Relaxed surfaces of BiSnSbO6 (P312)

Miller indices refer to the conventional cell with roughly a = 5.4 Å, c = 4.8 Å. A slab's termination, or an adsorbate's site, needn't be the most stable one. Unless it was free, the lattice is the bulk crystal's, which may come from another functional.

A (0001) slab (6 Bi, 36 O, 6 Sb and 6 Sn atoms), relaxed in r2SCAN:
54
Lattice="5.3574 0 0 0 9.2793 0 0 0 29.3561" pbc="T T F"
Bi 0.024 9.247 7.618
O 1.653 2.698 8.503
O 1.557 6.546 8.545
O 1.88 0.013 8.613
O 4.341 1.53 8.598
O 4.69 4.72 8.606
O 4.402 7.699 8.649
Sn 0.022 3.14 9.613
Sb 2.618 1.574 9.736
Sb 0.03 6.156 9.679
Sn 2.629 7.69 9.78
O 3.633 2.931 10.722
O 3.334 0.055 10.776
O 0.965 1.685 10.83
O 0.809 4.68 10.804
O 3.717 6.304 10.785
O 0.889 7.561 10.877
Bi 0.011 0.012 12.22
Bi 2.663 4.629 12.171
O 1.938 0.042 13.562
O 4.315 1.689 13.574
O 1.724 2.922 13.581
O 4.655 4.693 13.595
O 1.686 6.292 13.586
O 4.436 7.567 13.583
Sb 2.663 1.548 14.677
Sn 5.343 3.094 14.683
Sb 0.016 6.187 14.679
Sn 2.693 7.734 14.673
O 3.381 0.054 15.761
O 0.993 1.652 15.77
O 3.6 2.928 15.773
O 0.741 4.681 15.794
O 3.722 6.328 15.782
O 0.954 7.561 15.775
Bi 2.668 4.652 17.136
Bi 0.016 9.268 17.185
O 1.79 2.922 18.479
O 1.714 6.324 18.526
O 1.87 0.041 18.552
O 4.319 1.664 18.571
O 4.702 4.694 18.58
O 4.404 7.571 18.634
Sn 0.05 3.05 19.576
Sb 0.061 6.213 19.62
Sb 2.648 1.517 19.677
Sn 2.657 7.78 19.743
O 3.634 3.06 20.707
O 0.799 4.653 20.743
O 3.347 0.08 20.75
O 1.121 1.907 20.811
O 3.695 6.17 20.758
O 1.026 7.337 20.853
Bi 2.655 4.607 21.739

A (0001) slab (3 Bi, 18 O, 3 Sb and 3 Sn atoms), relaxed in r2SCAN with the first 9 atoms held:
27
Lattice="5.3574 0 0 -2.6787 4.6397 0 0 0 27.9705" pbc="T T F"
O 1.954 0.047 12.195
O 4.34 1.669 12.195
O 1.742 2.925 12.195
Sb 2.679 1.547 13.292
Sn 0 3.093 13.292
O 3.404 0.047 14.39
O 1.017 1.669 14.39
O 3.615 2.925 14.39
Bi 0 0 15.775
O 1.92 0.056 7.462
O 4.349 1.635 7.462
O 1.767 2.949 7.462
Sn 0 3.093 8.323
Sb 2.679 1.547 8.381
O 3.427 0.033 9.612
O 0.994 1.656 9.612
O 3.616 2.951 9.612
Bi 0 0 10.622
O -0.966 1.688 17.323
O 1.7 2.959 17.323
O -0.733 4.633 17.323
Sb 2.679 1.547 18.331
Sn 0 3.093 18.431
O 0.813 1.623 19.68
O -1.68 3.124 19.68
O 0.866 4.532 19.68
Bi 0 0 20.706

A (10-11) slab (4 Bi, 24 O, 4 Sb and 4 Sn atoms), relaxed in r2SCAN with the first 15 atoms held:
36
Lattice="5.3574 0 0 2.6787 6.7957 0 0 0 27.0458" pbc="T T F"
Sn 2.679 4.386 11.246
O 1.662 2.612 11.538
Bi 2.679 0.46 11.811
O 6.294 5.073 12.118
Sb 5.357 3.33 12.376
O 4.632 1.505 12.723
O 3.696 4.215 13.036
O 1.742 0.302 14.01
O 6.083 3.108 14.221
Sn 5.357 1.218 14.636
O 7.019 6.24 14.928
Bi 2.679 4.088 15.201
O 3.615 1.905 15.508
Sb 2.679 0.163 15.766
O 4.632 5.133 16.113
O 6.936 6.604 7.335
O 3.378 2.643 7.641
Sn 2.703 0.846 8.054
O 4.312 5.847 8.107
Bi 5.111 3.533 8.431
O 0.847 1.46 8.689
Sb 2.636 6.447 8.954
O 1.974 4.644 9.379
O 3.701 0.574 9.82
O 4.431 3.451 10.59
O 3.45 6.268 10.815
O 0.976 1.037 16.504
O 1.674 3.885 17.259
O 6.079 6.76 17.597
Sn 5.363 4.89 18.065
O 4.382 3.037 18.387
Bi 5.527 0.966 18.549
O 3.605 5.439 18.925
Sb 2.593 3.685 18.959
O 1.951 1.947 19.42
O 6.491 4.678 19.741

A (11-22) slab (6 Bi, 36 O, 6 Sb and 6 Sn atoms), relaxed in r2SCAN:
54
Lattice="7.3046 0 0 0 9.2793 0 0 0 24.188" pbc="T T F"
O 6.248 0.036 6.945
O 5.582 2.634 7.382
O 5.498 6.625 7.413
O 1.203 2.888 7.565
O 1.264 6.318 7.619
Sb 7.179 1.569 7.731
Sn 7.205 7.688 7.698
Bi 3.446 0.008 7.785
O 1.277 0.035 7.913
O 3.778 4.718 8.916
Bi 1.38 4.687 9.025
O 3.575 1.552 9.236
Sb 5.049 6.228 9.25
O 3.583 7.693 9.186
Sn 5.042 3.106 9.253
O 6.325 4.713 9.523
O 6.567 1.593 9.585
O 6.477 7.663 9.611
O 1.815 0.031 10.909
O 1.678 2.854 10.992
O 1.565 6.33 11.02
Sb 3.097 1.522 11.244
O 4.54 2.896 11.232
O 4.568 6.319 11.167
Sn 3.071 7.717 11.24
Bi 6.743 9.26 11.28
O 4.376 0.024 11.514
O 7.16 4.664 12.674
Sn 1.161 3.077 12.948
Bi 4.794 4.62 12.908
Sb 1.134 6.162 12.944
O 6.969 1.679 13.021
O 6.997 7.536 12.956
O 2.667 1.69 13.168
O 2.554 7.493 13.196
O 2.417 4.671 13.279
O 5.06 3.024 14.577
O 4.97 6.233 14.603
O 5.211 0.074 14.665
Sb 6.488 1.589 14.938
Sn 6.495 7.746 14.935
O 0.649 3.054 15.002
O 0.657 6.191 14.952
Bi 2.852 0.048 15.163
O 0.454 0.079 15.272
O 2.955 4.675 16.275
Bi 0.786 4.648 16.403
Sn 4.332 3.048 16.49
Sb 4.357 6.209 16.457
O 2.968 1.679 16.569
O 3.029 7.527 16.623
O 6.038 1.986 16.775
O 5.955 7.273 16.806
O 5.288 4.675 17.243

A (2-1-12) slab (6 Bi, 36 O, 6 Sb and 6 Sn atoms), relaxed in r2SCAN:
54
Lattice="7.3046 0 0 0 9.2793 0 0 0 26.1595" pbc="T T F"
O 6.81 9.233 7.389
O 1.714 1.634 8.344
O 1.646 7.639 8.318
Bi 3.039 0.028 8.589
Sn 7.082 1.487 8.668
O 5.155 7.514 8.747
Sb 7.088 7.828 8.705
O 5.054 1.735 8.867
O 4.613 4.579 9.045
O 7.012 3.082 9.94
O 7.093 6.262 9.933
O 7.206 9.243 10.057
Sn 5.009 6.142 10.228
Sb 5.005 3.129 10.251
Bi 1.4 4.629 10.453
O 3.052 2.971 10.714
O 2.992 6.342 10.748
O 2.883 9.243 10.873
O 5.322 4.599 11.583
O 5.111 1.747 11.755
O 5.035 7.596 11.782
Sn 3.104 1.572 12.174
Sb 3.097 7.706 12.157
Bi 6.661 0.023 12.287
O 1.071 1.72 12.542
O 1.137 7.623 12.486
O 0.933 4.597 12.655
O 3.299 9.237 13.504
O 3.161 6.359 13.617
O 3.095 2.984 13.674
Bi 4.876 4.662 13.872
Sb 1.135 3.067 14.003
Sn 1.128 6.212 13.986
O 6.501 2.957 14.377
O 6.426 6.386 14.405
O 6.215 9.239 14.577
O 1.349 4.603 15.286
O 1.24 1.702 15.412
O 1.18 7.611 15.446
Bi 2.831 9.269 15.707
Sn 6.528 1.503 15.932
Sb 6.531 7.769 15.909
O 4.33 4.604 16.103
O 4.443 1.623 16.227
O 4.524 7.722 16.219
O 6.923 9.219 17.115
O 6.482 6.375 17.292
O 6.382 2.874 17.412
Sb 4.448 3.188 17.455
Sn 4.454 6.127 17.491
Bi 1.193 4.667 17.57
O 2.586 2.999 17.841
O 2.518 6.274 17.816
O 4.726 4.593 18.77
